Relaxed crystal structures

Pd4BH3 (Pbam), relaxed in r2SCAN:
{"group": "Pbam", "cell": {"a": 5.066, "b": 9.844, "c": 3.123}, "sites": [["B", "2a", 0, 0, 0], ["H", "2c", 0, 0.5, 0], ["Pd", "4g", 0.3077, 0.1449, 0], ["Pd", "4h", 0.8038, 0.1045, 0.5], ["H", "4h", -0.0379, 0.2873, 0.5]]}

PdH (Pbam), relaxed in r2SCAN:
{"group": "Pbam", "cell": {"a": 4.861, "b": 9.684, "c": 3.035}, "sites": [["H", "2a", 0, 0, 0], ["H", "2c", 0, 0.5, 0], ["Pd", "4g", 0.2755, 0.138, 0], ["Pd", "4h", 0.7818, 0.1116, 0.5], ["H", "4h", -0.0493, 0.2878, 0.5]]}

PdH (Pbam), relaxed in r2SCAN:
{"group": "Pbam", "cell": {"a": 8.399, "b": 6.048, "c": 2.938}, "sites": [["Pd", "2a", 0, 0, 0], ["Pd", "2c", 0, 0.5, 0], ["Pd", "4h", 0.255, 0.2223, 0.5], ["H", "4g", 0.1278, 0.2677, 0], ["H", "4h", 0.1343, -0.0335, 0.5]]}

LiPd3H4 (Pbam), relaxed in r2SCAN:
{"group": "Pbam", "cell": {"a": 8.27, "b": 6.022, "c": 2.949}, "sites": [["Li", "2a", 0, 0, 0], ["Pd", "2c", 0, 0.5, 0], ["Pd", "4h", 0.2469, 0.2095, 0.5], ["H", "4g", 0.1342, 0.2795, 0], ["H", "4h", 0.1514, -0.0422, 0.5]]}

NaPd3H4 (Pbam), relaxed in r2SCAN:
{"group": "Pbam", "cell": {"a": 7.262, "b": 6.385, "c": 3.331}, "sites": [["Pd", "2a", 0, 0, 0], ["Na", "2c", 0, 0.5, 0], ["Pd", "4h", 0.252, 0.2482, 0.5], ["H", "4g", 0.2101, 0.1574, 0], ["H", "4h", -0.0104, 0.1808, 0.5]]}

LiPd3H4 (Pbam), relaxed in r2SCAN:
{"group": "Pbam", "cell": {"a": 7.536, "b": 5.996, "c": 3.136}, "sites": [["Pd", "2a", 0, 0, 0], ["Li", "2c", 0, 0.5, 0], ["Pd", "4h", 0.2622, 0.2366, 0.5], ["H", "4g", 0.2308, 0.0916, 0], ["H", "4h", -0.0025, 0.2057, 0.5]]}

LiPd3H4 (Pbam), relaxed in PBEsol:
{"group": "Pbam", "cell": {"a": 8.003, "b": 5.7, "c": 2.95}, "sites": [["Pd", "2a", 0, 0, 0], ["Li", "2c", 0, 0.5, 0], ["Pd", "4h", 0.2576, 0.239, 0.5], ["H", "4g", 0.234, 0.0341, 0], ["H", "4h", -0.0112, 0.2119, 0.5]]}

Pd3AgH4 (Pbam), relaxed in r2SCAN:
{"group": "Pbam", "cell": {"a": 8.32, "b": 6.11, "c": 3.06}, "sites": [["Pd", "2a", 0, 0, 0], ["Ag", "2c", 0, 0.5, 0], ["Pd", "4h", 0.2506, 0.2307, 0.5], ["H", "4g", 0.1385, 0.2392, 0], ["H", "4h", -0.1332, 0.028, 0.5]]}

Pd3CuH4 (Pbam), relaxed in r2SCAN:
{"group": "Pbam", "cell": {"a": 7.488, "b": 6.118, "c": 3.027}, "sites": [["Pd", "2a", 0, 0, 0], ["Cu", "2c", 0, 0.5, 0], ["Pd", "4h", 0.2648, 0.2273, 0.5], ["H", "4g", 0.2543, 0.0544, 0], ["H", "4h", 0.0012, 0.1994, 0.5]]}

LiPd3H4 (Pm-3m), relaxed in r2SCAN:
{"group": "Pm-3m", "cell": {"a": 4.038}, "sites": [["Li", "1a", 0, 0, 0], ["Pd", "3c", 0, 0.5, 0.5], ["H", "1b", 0.5, 0.5, 0.5], ["H", "3d", 0.5, 0, 0]]}

LiPd3H4 (I4/mmm), relaxed in r2SCAN:
{"group": "I4/mmm", "cell": {"a": 4.06, "c": 8.087}, "sites": [["Li", "2a", 0, 0, 0], ["Pd", "2b", 0, 0, 0.5], ["Pd", "4d", 0, 0.5, 0.25], ["H", "4c", 0, 0.5, 0], ["H", "4e", 0, 0, 0.2698]]}

LiPd3H4 (Cccm), relaxed in r2SCAN:
{"group": "Cccm", "cell": {"a": 8.496, "b": 5.647, "c": 5.661}, "sites": [["Li", "4e", 0.25, 0.25, 0], ["Pd", "4f", 0.25, 0.75, 0], ["Pd", "4a", 0, 0, 0.25], ["Pd", "4b", 0, 0.5, 0.25], ["H", "8g", 0.2089, 0, 0.25], ["H", "8l", 0.5233, 0.2201, 0]]}
